Relaxed structures: Fd-3m TiW(100) [bcc (100)] on Fm-3m MgO(100)

4 cells of TiW(100) on 9 of MgO(100), with [01-1] along [011]; the film is strained by −1.0% and −1.0% in the plane and +1.4% along its normal. The learned potential PET-MAD placed the film on the substrate, for up to three pairs of terminations. DFT then relaxed up to 6 Å on each side of the interface, with the rest of the substrate held and the rest of the film rigid, and the same atoms of each slab alone.

The strained slab of Fd-3m TiW(100) [bcc (100)] alone (32 Ti and 32 W atoms), relaxed in r2SCAN+rVV10:
64
Lattice="8.8772 0 0 0 8.8772 0 0 0 25.6" pbc="T T F"
Ti 3.719 0.738 7.249
Ti 8.158 0.737 7.249
Ti 3.719 5.175 7.249
Ti 8.158 5.176 7.249
W 1.499 2.958 7.494
W 5.937 2.958 7.494
W 1.499 7.396 7.494
W 5.938 7.397 7.494
Ti 1.499 0.738 8.785
Ti 5.938 0.738 8.785
W 3.719 2.958 8.836
W 8.157 2.958 8.836
Ti 1.499 5.177 8.785
Ti 5.938 5.177 8.785
W 3.719 7.396 8.835
W 8.157 7.396 8.836
W 3.719 0.739 10.405
W 8.158 0.739 10.405
Ti 1.499 2.958 10.392
Ti 5.938 2.958 10.392
W 3.719 5.177 10.405
W 8.158 5.177 10.405
Ti 1.5 7.397 10.391
Ti 5.938 7.397 10.391
W 1.5 0.739 12.046
W 5.939 0.739 12.047
Ti 3.72 2.958 12.034
Ti 8.158 2.958 12.034
W 1.5 5.178 12.047
W 5.939 5.178 12.047
Ti 3.72 7.397 12.034
Ti 8.158 7.397 12.034
Ti 3.719 0.739 13.597
Ti 8.158 0.739 13.597
W 1.5 2.958 13.597
W 5.939 2.958 13.597
Ti 3.719 5.178 13.597
Ti 8.158 5.178 13.597
W 1.5 7.397 13.597
W 5.939 7.397 13.597
Ti 1.5 0.738 15.224
Ti 5.939 0.738 15.224
W 3.719 2.957 15.186
W 8.157 2.957 15.186
Ti 1.5 5.176 15.224
Ti 5.939 5.176 15.224
W 3.719 7.395 15.186
W 8.157 7.395 15.186
W 3.72 0.736 16.807
W 8.159 0.736 16.807
Ti 1.5 2.954 16.823
Ti 5.938 2.954 16.823
W 3.72 5.175 16.807
W 8.159 5.175 16.807
Ti 1.5 7.393 16.823
Ti 5.938 7.393 16.823
W 1.506 0.735 18.18
W 5.945 0.735 18.18
W 1.506 5.173 18.18
W 5.945 5.173 18.18
Ti 3.713 2.962 18.436
Ti 8.152 2.962 18.436
Ti 3.713 7.4 18.436
Ti 8.152 7.4 18.436
